Relaxed structures: Fm-3m NaBr(100) on Fm-3m RbH(100)

1 cell of NaBr(100) on 1 of RbH(100), with [01-1] along [011]; the film is strained by +1.2% and +1.2% in the plane and −0.2% along its normal. The learned potential PET-MAD placed the film on the substrate, for up to three pairs of terminations. DFT then relaxed up to 6 Å on each side of the interface, with the rest of the substrate held and the rest of the film rigid, and the same atoms of each slab alone.

The interface (7 Br, 7 H, 7 Na and 7 Rb atoms), relaxed in r2SCAN+rVV10:
28
Lattice="4.2148 0 0 0 4.2148 0 0 0 51.84" pbc="T T F"
Rb 4.214 4.213 6.534
H 2.102 2.103 6.608
H 4.213 0.002 9.499
Rb 2.117 2.116 9.514
Rb 0 0 12.494
H 2.107 2.107 12.494
H 0 0 15.475
Rb 2.107 2.107 15.475
Rb 0 0 18.455
H 2.107 2.107 18.455
Rb 2.113 2.087 21.444
H 0.006 4.195 21.429
Rb 0.01 4.176 24.373
H 2.118 2.066 24.591
Na 2.118 2.054 27.43
Br 0.01 4.16 27.625
Br 2.117 2.046 30.493
Na 0.009 4.152 30.526
Na 2.116 2.042 33.449
Br 0.009 4.149 33.449
Br 2.116 2.042 36.387
Na 0.009 4.149 36.387
Na 2.116 2.042 39.325
Br 0.009 4.149 39.325
Br 2.115 2.038 42.248
Na 0.018 4.152 42.284
Na 2.119 2.039 45.136
Br 0.01 4.144 45.26

The strained slab of Fm-3m NaBr(100) alone (7 Br and 7 Na atoms), relaxed in r2SCAN+rVV10:
14
Lattice="4.2148 0 0 0 4.2148 0 0 0 32" pbc="T T F"
Br 0.013 4.117 7.129
Na 2.124 2.009 7.256
Br 2.113 2.01 10.14
Na 0.006 4.114 10.098
Na 2.115 2.017 13.06
Br 0.008 4.124 13.06
Br 2.115 2.017 15.998
Na 0.008 4.124 15.998
Na 2.115 2.017 18.936
Br 0.008 4.124 18.936
Br 2.114 2.014 21.858
Na 0.017 4.127 21.895
Na 2.118 2.014 24.747
Br 0.009 4.119 24.871
